Relaxed structures from a DFT study of these cases:
- an O vacancy with added 2 F near the interface of amorphous HfO2 on amorphous InGaZn4O7
- an O vacancy near the interface of amorphous HfO2 on amorphous InGaZn4O7

They can include metastable forms and reference structures, such as a clean host or a free molecule. Learned potentials proposed many of the starting structures, and made any amorphous part.

A periodic cell (F2Ga11Hf40In11O156Zn44, charge +1, net moment 1 μB), relaxed in r2SCAN:
264
Lattice="11 0 0 0 11 0 0 0 26.5684" pbc="T T T"
O 4.377 8.592 0.142
O 10.936 7.126 0.579
In 1.549 2.543 0.75
O 2.905 6.475 0.671
O 6.757 8.961 0.939
O 9.712 9.515 0.91
Zn 0.137 10.825 1.038
Zn 7.336 7.107 1.141
O 6.168 5.546 1.316
Zn 5.906 1.784 1.401
O 1.308 4.466 1.417
O 1.849 9.974 1.412
Zn 2.834 8.366 1.462
O 5.182 10.971 1.536
In 7.977 10.512 1.601
O 10.893 1.609 1.969
Zn 4.427 6.032 1.959
Zn 3.321 0.055 2.104
Zn 10.167 7.962 2.196
O 7.819 1.454 2.293
O 2.657 1.874 2.396
Zn 5.529 9.144 2.545
O 5.45 3.222 2.577
O 8.936 4.143 2.629
Ga 9.329 2.375 2.723
Zn 6.962 4.362 2.67
O 8.43 7.268 2.791
O 4.219 7.806 2.863
Zn 1.487 5.173 3.165
O 3.465 5.409 3.577
O 0.142 6.512 3.635
O 7.052 9.964 3.589
Zn 1.007 1.846 3.652
In 3.758 3.213 3.692
O 10.269 9.182 3.916
O 3.995 10.598 3.975
In 9.08 5.713 4.095
Zn 5.793 0.273 4.349
O 1.739 3.519 4.39
O 9.979 1.891 4.47
O 2.196 8.377 4.535
Zn 8.225 8.702 4.456
O 7.138 4.883 4.59
Ga 3.604 7.036 4.592
Zn 10.156 10.962 4.697
Ga 0.421 7.961 4.755
O 5.036 2.077 5.015
O 1.288 0.32 5.058
Ga 2.749 10.047 5.138
Zn 6.397 3.366 5.428
O 8.311 7.207 5.664
O 5.068 7.386 5.664
O 10.086 4.973 5.841
Zn 1.076 4.687 5.857
Zn 6.567 6.162 6.036
Zn 9.588 3.075 6.061
O 8.924 10.415 6.097
O 2.408 6.119 6.162
O 6.027 10.859 6.354
Ga 1.209 1.362 6.613
O 0.13 7.957 6.57
Zn 4.698 1.313 6.749
O 7.797 2.43 6.7
Zn 5.4 8.994 6.672
O 5.426 4.536 6.826
Ga 7.704 0.516 6.918
O 0.48 3.003 6.888
O 3.295 9.495 6.856
Zn 3.759 5.311 7.324
In 9.52 6.581 7.305
O 2.877 1.137 7.381
Zn 10.219 9.589 7.356
Zn 2.032 7.715 7.492
O 0.151 0.31 7.709
O 7.713 5.515 7.946
O 6.405 8.359 8.27
In 6.645 3.664 8.37
Ga 2.682 10.479 8.447
O 5.276 2.047 8.467
O 7.726 0.299 8.735
Zn 0.704 3.911 8.664
O 2.676 4.148 8.71
O 10.767 5.609 8.722
O 3.557 6.936 8.695
O 9.432 8.426 8.754
O 1.503 9.097 8.859
Zn 3.361 2.379 9.171
Zn 4.682 8.395 9.338
Ga 0.276 0.978 9.434
In 6.79 6.492 9.521
Zn 5.761 0.593 9.63
O 4.23 10.272 9.557
O 2.077 0.805 9.826
O 10.745 2.661 9.808
In 7.738 9.391 9.779
O 5.412 4.922 9.977
In 3.348 5.537 10.244
In 10.96 8.998 10.303
Zn 8.312 1.38 10.415
O 7.421 3.147 10.379
Ga 10.321 5.929 10.446
O 10.133 10.957 10.404
O 8.461 6.16 10.84
O 6.121 8.052 10.763
O 4.142 2.072 10.999
O 6.936 0.039 11.093
O 0.493 7.168 11.122
Zn 5.621 3.359 11.312
O 8.97 8.948 11.513
In 3.353 10.99 11.5
Zn 8.406 4.318 11.632
Zn 10.787 2.681 11.768
O 2.331 4.53 11.764
O 10.414 4.599 11.751
O 3.739 6.973 11.911
O 1.61 9.819 11.943
Zn 2.061 7.948 12.134
O 9.084 1.668 12.312
Zn 2.736 2.642 12.32
Zn 9.456 10.696 12.277
Ga 5.207 8.01 12.422
Zn 8.331 7.415 12.468
O 4.763 9.795 12.548
Zn 6.389 10.883 12.938
O 1.019 1.867 12.981
O 5.222 4.001 13.123
Zn 0.372 5.582 13.147
Zn 3.513 5.078 13.172
O 6.563 7.138 13.355
O 3.689 1.011 13.473
O 8.136 4.197 13.568
Zn 1.115 10.925 13.69
O 6.523 1.669 13.842
O 9.58 6.699 13.835
O 1.433 7.117 13.793
Ga 8.243 2.352 13.855
O 10.258 10.073 13.938
Zn 6.403 5.222 13.989
O 2.921 3.375 14.296
Zn 10.738 8.191 14.314
O 7.248 9.717 14.305
Zn 4.127 10.386 14.62
Hf 4.767 2.351 14.691
O 10.873 4.292 14.679
F 3.897 6.109 14.692
O 4.63 8.449 14.805
O 2.249 9.76 14.877
Hf 1.161 2.766 14.991
O 9.296 1.617 15.192
Hf 9.2 5.308 15.314
Hf 2.711 7.774 15.332
Hf 6.619 8.059 15.433
Hf 8.819 10.425 15.43
O 1.011 0.905 15.625
O 7.18 6.048 15.646
O 4.782 0.748 16.034
O 4.98 3.805 16.12
O 0.59 8.24 16.084
O 8.645 8.443 16.069
O 8.094 3.831 16.212
F 2.107 6.028 16.336
O 7.545 0.49 16.59
O 1.911 3.312 16.813
O 10.217 10.215 16.943
Hf 1.377 10.259 16.853
O 9.809 5.997 17.085
O 5.025 6.352 17.079
O 2.952 8.721 17.136
O 5.989 9.015 17.1
Hf 8.693 2.159 17.187
Hf 6.516 4.743 17.39
Hf 3.365 4.756 17.399
Hf 10.247 7.927 17.566
Hf 5.817 0.063 17.686
O 1.972 0.664 18.126
O 10.208 3.426 18.087
O 10.136 0.967 18.238
Hf 4.452 7.886 18.224
O 7.212 2.868 18.325
Hf 0.971 2.299 18.473
O 4.897 4.258 18.633
O 0.621 9.163 18.617
O 7.651 5.837 18.723
O 3.038 6.323 18.775
O 8.838 8.583 18.941
O 4.647 9.89 18.949
O 7.408 0.223 19.05
O 5.091 1.485 19.242
O 2.311 3.846 19.201
Hf 9.533 5.101 19.212
O 0.154 6.635 19.237
Hf 9.235 10.554 19.592
O 5.601 7.426 19.882
Hf 4.165 3.227 20.196
Hf 7.163 1.989 20.323
Hf 1.747 5.63 20.289
Hf 7.636 7.652 20.302
O 0.586 1.972 20.449
O 8.607 3.632 20.396
Hf 1.085 8.844 20.488
Hf 4.354 10.966 20.581
O 2.391 10.335 20.676
O 8.961 1.149 20.78
O 10.882 4.624 20.792
O 8.903 6.34 20.983
O 10.791 10.321 21.017
O 5.89 3.412 21.149
O 2.554 7.514 21.066
O 3.323 1.664 21.197
O 8.281 9.504 21.255
O 3.442 4.831 21.377
O 6.145 0.523 21.467
Hf 9.995 2.75 21.565
Hf 4.686 7.333 21.747
Hf 1.546 0.791 21.881
O 4.734 9.412 21.872
O 10.929 7.866 22.035
O 6.715 7.937 22.198
O 1.314 5.736 22.464
Hf 10.114 5.898 22.579
O 7.828 2.506 22.692
O 5.74 5.847 22.666
Hf 6.61 9.994 22.698
O 1.522 2.959 22.795
Hf 9.953 9.815 22.906
O 10.761 1.075 22.973
Hf 6.496 4.031 23.027
O 1.369 9.665 23.012
O 10.209 3.9 23.253
Hf 2.752 4.368 23.288
Hf 1.607 7.603 23.392
O 8.235 5.45 23.536
O 3.659 7.412 23.469
O 4.571 3.396 23.61
O 8.294 10.835 23.553
O 2.496 0.802 23.733
O 8.888 8.195 23.766
Hf 7.09 7.07 24.147
O 5.713 0.582 24.249
Hf 0.37 2.432 24.51
O 10.966 6.728 24.512
O 6.116 8.906 24.524
Hf 7.729 1.446 24.638
Hf 4.077 1.772 24.841
O 2.441 5.682 24.834
O 10.692 9.766 24.861
O 7.11 3.507 25.016
Zn 9.054 4.125 24.982
Hf 1.805 10.373 25.011
O 9.477 2.068 25.213
O 2.338 2.987 25.306
O 5.591 6.087 25.28
O 2.092 8.374 25.256
Hf 3.897 7.127 25.506
O 10.933 4.118 25.742
Hf 9.852 8.107 25.676
O 3.638 10.991 25.828
O 8.179 7.03 25.942
O 0.857 0.931 26.028
Hf 5.551 10.147 26.099
O 7.255 0.381 26.329
Zn 5.844 4.362 26.305
O 4.963 2.604 26.418
Hf 1.056 5.676 26.379

A periodic cell (F2Ga11Hf40In11O156Zn44, charge +2), relaxed in r2SCAN:
264
Lattice="11 0 0 0 11 0 0 0 26.5684" pbc="T T T"
O 4.372 8.606 0.146
O 10.932 7.132 0.579
O 2.906 6.485 0.677
In 1.518 2.546 0.774
O 9.699 9.514 0.917
O 6.732 8.953 0.968
Zn 0.126 10.822 1.044
Zn 7.333 7.108 1.15
O 6.17 5.542 1.326
Zn 5.941 1.782 1.402
O 1.297 4.475 1.431
O 1.85 9.979 1.402
Zn 2.832 8.367 1.47
O 5.194 10.975 1.54
In 7.974 10.502 1.625
O 10.88 1.605 1.984
Zn 4.418 6.034 1.96
Zn 3.322 0.061 2.089
Zn 10.157 7.956 2.198
O 7.808 1.454 2.305
O 2.657 1.872 2.401
O 5.445 3.225 2.565
O 8.918 4.143 2.639
Zn 5.508 9.152 2.58
Ga 9.319 2.375 2.743
Zn 6.954 4.365 2.689
O 8.417 7.268 2.792
O 4.215 7.799 2.869
Zn 1.481 5.176 3.177
O 3.468 5.4 3.576
O 0.132 6.515 3.631
O 7.048 9.964 3.598
Zn 1.002 1.845 3.661
In 3.749 3.214 3.698
O 10.262 9.182 3.916
O 4.006 10.578 3.955
In 9.077 5.72 4.102
Zn 5.793 0.278 4.356
O 1.732 3.519 4.392
O 9.972 1.889 4.482
O 2.195 8.375 4.526
Zn 8.23 8.733 4.506
O 7.127 4.875 4.594
Ga 3.598 7.024 4.605
Zn 10.164 10.96 4.706
Ga 0.421 7.963 4.751
O 5.035 2.079 5.005
O 1.292 0.318 5.051
Ga 2.754 10.044 5.128
Zn 6.404 3.352 5.451
O 8.296 7.197 5.664
O 5.073 7.38 5.661
O 10.078 4.975 5.841
Zn 1.07 4.689 5.862
Zn 9.588 3.077 6.077
Zn 6.563 6.153 6.058
O 8.909 10.387 6.082
O 2.411 6.119 6.152
O 6.021 10.862 6.352
Ga 1.207 1.367 6.606
O 0.125 7.95 6.562
Zn 4.697 1.317 6.749
O 7.795 2.425 6.701
Zn 5.393 8.991 6.675
O 5.422 4.534 6.825
O 3.302 9.494 6.844
Ga 7.706 0.508 6.912
O 0.483 3.01 6.887
Zn 3.752 5.308 7.33
In 9.516 6.582 7.312
O 2.875 1.134 7.365
Zn 10.23 9.588 7.355
Zn 2.026 7.714 7.49
O 0.121 0.329 7.688
O 7.698 5.521 7.938
O 6.402 8.354 8.266
In 6.637 3.668 8.387
Ga 2.686 10.481 8.432
O 5.264 2.051 8.471
O 7.722 0.297 8.727
Zn 0.703 3.911 8.669
O 2.676 4.149 8.709
O 10.762 5.605 8.719
O 3.547 6.937 8.687
O 9.429 8.422 8.741
O 1.485 9.115 8.828
Zn 3.353 2.38 9.176
Zn 4.679 8.388 9.337
Ga 0.269 0.98 9.419
In 6.794 6.495 9.532
O 4.229 10.27 9.548
Zn 5.769 0.586 9.615
O 2.074 0.811 9.805
O 10.736 2.66 9.802
In 7.739 9.39 9.772
O 5.416 4.919 9.976
In 3.352 5.54 10.244
In 10.957 8.999 10.294
Zn 8.318 1.38 10.414
O 7.419 3.144 10.382
Ga 10.325 5.928 10.447
O 10.129 10.957 10.389
O 8.464 6.157 10.84
O 6.12 8.066 10.76
O 4.136 2.064 11.012
O 6.936 0.04 11.083
O 0.502 7.172 11.099
Zn 5.625 3.354 11.322
O 8.971 8.943 11.498
In 3.35 10.987 11.479
Zn 8.41 4.317 11.637
O 10.421 4.597 11.749
Zn 10.784 2.676 11.763
O 2.35 4.52 11.76
O 3.748 6.989 11.884
O 1.617 9.819 11.924
Zn 2.062 7.945 12.118
O 9.083 1.661 12.314
Zn 2.735 2.64 12.326
Zn 9.457 10.689 12.266
Ga 5.212 8.014 12.422
Zn 8.344 7.418 12.475
O 4.775 9.813 12.553
Zn 6.429 10.883 12.935
O 1.021 1.873 12.971
O 5.221 3.991 13.128
Zn 3.506 5.072 13.18
Zn 0.36 5.565 13.162
O 6.567 7.137 13.348
O 3.664 0.995 13.483
O 8.139 4.195 13.57
Zn 1.117 10.928 13.674
O 6.529 1.667 13.846
O 9.591 6.696 13.838
O 1.462 7.082 13.765
Ga 8.251 2.353 13.863
O 10.275 10.049 13.904
Zn 6.407 5.221 13.981
O 2.926 3.366 14.298
Zn 10.777 8.179 14.295
O 7.272 9.707 14.285
F 3.971 6.138 14.647
Zn 4.126 10.374 14.569
Hf 4.777 2.351 14.7
O 10.87 4.286 14.692
O 4.632 8.475 14.787
O 2.256 9.73 14.843
Hf 1.162 2.761 15.004
O 9.313 1.615 15.196
Hf 9.203 5.312 15.332
Hf 2.716 7.744 15.324
Hf 6.636 8.057 15.42
Hf 8.857 10.426 15.419
O 1.035 0.882 15.58
O 7.175 6.042 15.641
O 4.795 0.719 16.006
O 4.972 3.782 16.134
O 0.651 8.14 16.061
O 8.613 8.421 16.061
O 8.099 3.836 16.22
F 2.159 5.957 16.274
O 7.575 0.472 16.603
O 1.898 3.281 16.83
O 10.274 10.117 16.809
Hf 1.374 10.251 16.831
O 9.799 6.035 17.095
O 5.022 6.334 17.079
O 2.957 8.706 17.124
O 5.988 9.004 17.091
Hf 8.714 2.153 17.2
Hf 3.357 4.722 17.418
Hf 6.518 4.742 17.391
Hf 10.222 7.989 17.505
Hf 5.832 0.042 17.672
O 1.918 0.668 18.112
O 10.221 3.514 18.061
Hf 4.452 7.877 18.212
O 10.094 1.056 18.328
O 7.202 2.846 18.312
Hf 0.908 2.29 18.505
O 4.901 4.247 18.648
O 0.594 9.199 18.596
O 7.65 5.839 18.723
O 3.027 6.313 18.76
O 8.849 8.618 18.948
O 4.647 9.885 18.94
O 7.396 0.209 19.066
O 5.08 1.482 19.242
O 2.303 3.84 19.222
Hf 9.544 5.133 19.203
O 0.173 6.673 19.277
Hf 9.257 10.597 19.58
O 5.606 7.43 19.879
Hf 4.151 3.218 20.2
Hf 7.145 1.985 20.287
Hf 1.744 5.642 20.279
Hf 7.642 7.675 20.298
O 8.6 3.621 20.376
O 0.578 1.985 20.496
Hf 1.062 8.828 20.453
Hf 4.343 10.956 20.571
O 2.378 10.324 20.664
O 8.918 1.137 20.839
O 10.866 4.637 20.805
O 8.888 6.351 20.999
O 10.796 10.327 21.019
O 2.554 7.529 21.051
O 3.314 1.653 21.205
O 5.885 3.387 21.164
O 8.287 9.511 21.281
O 3.469 4.862 21.373
O 6.131 0.529 21.473
Hf 9.966 2.752 21.577
Hf 4.683 7.334 21.733
Hf 1.542 0.774 21.885
O 4.726 9.408 21.874
O 10.923 7.887 22.042
O 6.708 7.942 22.196
O 1.317 5.759 22.458
Hf 10.126 5.907 22.569
O 7.863 2.526 22.738
O 5.764 5.851 22.675
Hf 6.611 10 22.686
O 1.564 2.989 22.84
Hf 9.942 9.821 22.896
O 10.768 1.083 22.993
Hf 6.487 4.028 23.019
O 1.376 9.688 23.024
O 10.229 3.904 23.256
Hf 2.777 4.42 23.274
Hf 1.604 7.629 23.385
O 3.651 7.37 23.459
O 4.576 3.413 23.632
O 8.246 5.44 23.564
O 8.288 10.833 23.577
O 2.487 0.819 23.752
O 8.882 8.189 23.769
Hf 7.088 7.078 24.141
O 5.712 0.595 24.269
Hf 0.398 2.439 24.518
O 10.975 6.738 24.511
O 6.102 8.908 24.525
Hf 7.728 1.434 24.658
Hf 4.062 1.788 24.849
O 2.448 5.672 24.857
O 10.692 9.759 24.861
O 7.105 3.507 25.027
Zn 9.06 4.111 24.957
Hf 1.795 10.382 25.024
O 9.473 2.099 25.223
O 2.11 8.386 25.248
O 5.593 6.096 25.292
O 2.351 2.965 25.375
Hf 3.892 7.134 25.506
O 10.942 4.119 25.745
Hf 9.852 8.107 25.672
O 3.637 0.014 25.846
O 0.832 0.928 26.038
O 8.156 7.059 25.955
Hf 5.541 10.157 26.087
O 7.259 0.367 26.349
Zn 5.856 4.383 26.301
O 5.022 2.611 26.423
Hf 1.054 5.676 26.388

A periodic cell (F2Ga11Hf40In11O156Zn44), relaxed in r2SCAN:
264
Lattice="11 0 0 0 11 0 0 0 26.5684" pbc="T T T"
O 4.362 8.589 0.16
O 10.927 7.121 0.588
O 2.892 6.475 0.687
In 1.532 2.534 0.764
O 6.751 8.956 0.939
O 9.7 9.51 0.918
Zn 0.128 10.815 1.047
Zn 7.329 7.1 1.142
O 6.159 5.54 1.331
Zn 5.91 1.77 1.39
O 1.293 4.46 1.431
Zn 2.818 8.36 1.471
O 1.829 9.964 1.464
In 7.969 10.505 1.61
O 5.169 10.961 1.553
O 10.885 1.601 1.986
Zn 4.417 6.034 1.96
Zn 3.311 0.048 2.116
Zn 10.158 7.958 2.196
O 7.815 1.44 2.328
O 2.649 1.869 2.407
Zn 5.52 9.136 2.543
O 5.455 3.201 2.582
O 8.931 4.135 2.639
Ga 9.324 2.367 2.741
Zn 6.956 4.354 2.676
O 8.424 7.261 2.796
O 4.212 7.801 2.875
Zn 1.487 5.168 3.172
O 3.465 5.401 3.581
O 0.139 6.505 3.641
O 7.043 9.951 3.594
Zn 1.005 1.841 3.663
In 3.759 3.206 3.692
O 10.261 9.178 3.921
O 3.99 10.601 3.989
In 9.076 5.708 4.101
Zn 5.792 0.272 4.345
O 1.741 3.513 4.399
O 9.98 1.889 4.486
O 2.191 8.374 4.539
Zn 8.22 8.697 4.462
O 7.135 4.879 4.595
Ga 3.6 7.03 4.597
Zn 10.152 10.957 4.707
Ga 0.417 7.958 4.756
O 5.035 2.075 5.02
O 1.28 0.313 5.066
Ga 2.743 10.043 5.145
Zn 6.396 3.361 5.435
O 8.31 7.202 5.668
O 5.066 7.379 5.667
O 10.083 4.971 5.846
Zn 1.073 4.684 5.861
Zn 6.568 6.159 6.045
Zn 9.586 3.074 6.076
O 8.919 10.409 6.102
O 2.405 6.116 6.158
O 6.027 10.854 6.35
Ga 1.205 1.363 6.616
O 0.129 7.954 6.57
O 7.796 2.428 6.704
Zn 5.397 8.991 6.673
Zn 4.697 1.302 6.751
O 5.428 4.536 6.828
Ga 7.7 0.512 6.925
O 0.482 3.006 6.893
O 3.293 9.486 6.858
Zn 3.759 5.311 7.319
In 9.52 6.583 7.312
O 2.874 1.127 7.376
Zn 10.223 9.59 7.363
Zn 2.029 7.715 7.493
O 0.133 0.324 7.709
O 7.716 5.512 7.948
O 6.404 8.351 8.262
In 6.642 3.663 8.379
Ga 2.68 10.476 8.448
O 5.278 2.045 8.459
O 7.72 0.301 8.74
Zn 0.714 3.911 8.672
O 2.685 4.141 8.697
O 10.766 5.602 8.725
O 3.553 6.933 8.683
O 9.425 8.423 8.746
O 1.482 9.108 8.844
Zn 3.364 2.377 9.177
Zn 4.683 8.385 9.337
Ga 0.272 0.982 9.437
In 6.807 6.49 9.531
O 4.225 10.262 9.552
Zn 5.735 0.621 9.677
O 2.075 0.809 9.823
O 10.746 2.667 9.812
In 7.724 9.395 9.772
O 5.428 4.915 9.972
In 3.369 5.531 10.237
In 10.95 9.002 10.309
Zn 8.311 1.38 10.42
O 7.426 3.147 10.382
O 10.122 10.962 10.398
Ga 10.327 5.922 10.454
O 6.125 8.052 10.754
O 8.469 6.151 10.851
O 4.184 2.025 10.982
O 6.936 0.041 11.103
O 0.493 7.171 11.104
Zn 5.628 3.354 11.326
O 8.959 8.938 11.492
In 3.345 10.966 11.501
Zn 8.409 4.313 11.652
O 2.391 4.47 11.726
Zn 10.79 2.679 11.776
O 10.426 4.599 11.764
O 3.739 6.984 11.862
O 1.599 9.806 11.922
Zn 2.058 7.935 12.122
O 9.079 1.672 12.321
Zn 2.759 2.603 12.328
Zn 9.422 10.691 12.265
Ga 5.203 8.003 12.415
Zn 8.337 7.422 12.49
O 4.761 9.786 12.53
O 1.026 1.867 12.971
Zn 6.378 10.878 12.951
O 5.215 3.981 13.128
Zn 3.478 5.046 13.187
Zn 0.305 5.587 13.204
O 6.555 7.123 13.34
O 3.697 1.004 13.468
O 8.131 4.197 13.578
Zn 1.094 10.925 13.682
O 1.457 7.076 13.766
O 6.53 1.663 13.864
Ga 8.247 2.358 13.878
O 9.584 6.706 13.861
O 10.254 10.044 13.885
Zn 6.39 5.212 13.994
O 2.915 3.367 14.31
Zn 10.786 8.192 14.328
O 7.249 9.695 14.274
F 3.966 6.138 14.621
Zn 4.098 10.384 14.636
Hf 4.769 2.339 14.707
O 10.847 4.292 14.713
O 4.619 8.471 14.801
O 2.224 9.723 14.854
Hf 1.154 2.77 15.015
O 9.305 1.617 15.206
Hf 2.708 7.743 15.337
Hf 9.185 5.323 15.374
Hf 6.598 8.057 15.418
Hf 8.836 10.434 15.41
O 1.035 0.891 15.572
O 7.159 6.039 15.643
O 4.784 0.735 16.042
O 4.961 3.781 16.137
O 0.663 8.092 16.087
O 8.574 8.421 16.058
O 8.091 3.837 16.238
F 2.177 5.933 16.263
O 7.565 0.472 16.613
O 10.271 10.108 16.726
O 1.884 3.277 16.838
Hf 1.342 10.252 16.826
O 9.782 6.071 17.121
O 5.016 6.326 17.089
O 2.942 8.7 17.146
O 5.976 9.004 17.098
Hf 8.713 2.149 17.231
Hf 3.346 4.704 17.433
Hf 6.506 4.725 17.409
Hf 10.168 8.047 17.463
Hf 5.833 0.048 17.697
O 10.225 3.556 18.045
O 1.892 0.669 18.104
Hf 4.447 7.868 18.22
O 7.191 2.834 18.332
O 10.072 1.082 18.351
Hf 0.871 2.281 18.513
O 0.494 9.266 18.604
O 4.891 4.225 18.659
O 7.639 5.814 18.729
O 3.027 6.297 18.77
O 4.65 9.872 18.95
O 8.816 8.634 18.95
O 7.401 0.212 19.084
O 2.296 3.825 19.231
Hf 9.542 5.136 19.206
O 5.067 1.462 19.256
O 0.213 6.725 19.349
Hf 9.281 10.615 19.586
O 5.6 7.427 19.891
Hf 4.142 3.191 20.211
Hf 7.151 1.968 20.331
Hf 1.747 5.621 20.299
Hf 7.636 7.689 20.316
O 8.609 3.604 20.377
Hf 1.018 8.765 20.43
O 0.571 1.961 20.505
Hf 4.322 10.929 20.581
O 2.358 10.277 20.65
O 10.863 4.627 20.803
O 8.918 1.105 20.884
O 8.889 6.357 20.989
O 10.799 10.297 21.035
O 2.545 7.511 21.063
O 3.294 1.622 21.208
O 5.872 3.382 21.17
O 8.286 9.499 21.303
O 3.453 4.828 21.391
O 6.112 0.508 21.483
Hf 9.966 2.733 21.579
Hf 4.672 7.323 21.747
Hf 1.529 0.727 21.881
O 4.71 9.397 21.892
O 10.906 7.874 22.063
O 6.695 7.937 22.21
O 1.307 5.742 22.473
Hf 10.11 5.886 22.567
O 7.818 2.513 22.727
O 5.732 5.844 22.685
Hf 6.596 9.994 22.709
O 1.533 2.973 22.832
Hf 9.918 9.822 22.904
O 10.76 1.05 23
Hf 6.477 4.024 23.037
O 1.38 9.669 23.033
O 10.203 3.887 23.26
Hf 2.754 4.384 23.291
Hf 1.591 7.616 23.392
O 8.231 5.446 23.536
O 3.64 7.385 23.472
O 4.56 3.389 23.633
O 8.268 10.83 23.594
O 2.475 0.805 23.748
O 8.86 8.197 23.788
Hf 7.077 7.062 24.149
O 5.695 0.575 24.274
Hf 0.371 2.424 24.514
O 10.959 6.721 24.52
O 6.089 8.895 24.541
Hf 7.715 1.454 24.657
Hf 4.054 1.767 24.855
O 2.438 5.666 24.862
O 10.681 9.749 24.865
O 7.098 3.515 25.035
Zn 9.047 4.125 24.98
Hf 1.784 10.368 25.015
O 9.466 2.065 25.221
O 5.576 6.086 25.297
O 2.085 8.37 25.264
O 2.325 2.967 25.351
Hf 3.882 7.127 25.512
Hf 9.84 8.094 25.673
O 10.922 4.112 25.752
O 3.619 10.985 25.846
O 0.836 0.916 26.045
O 8.169 7.008 25.95
Hf 5.534 10.144 26.105
Zn 5.826 4.361 26.314
O 7.224 0.404 26.364
O 4.949 2.602 26.429
Hf 1.042 5.666 26.387
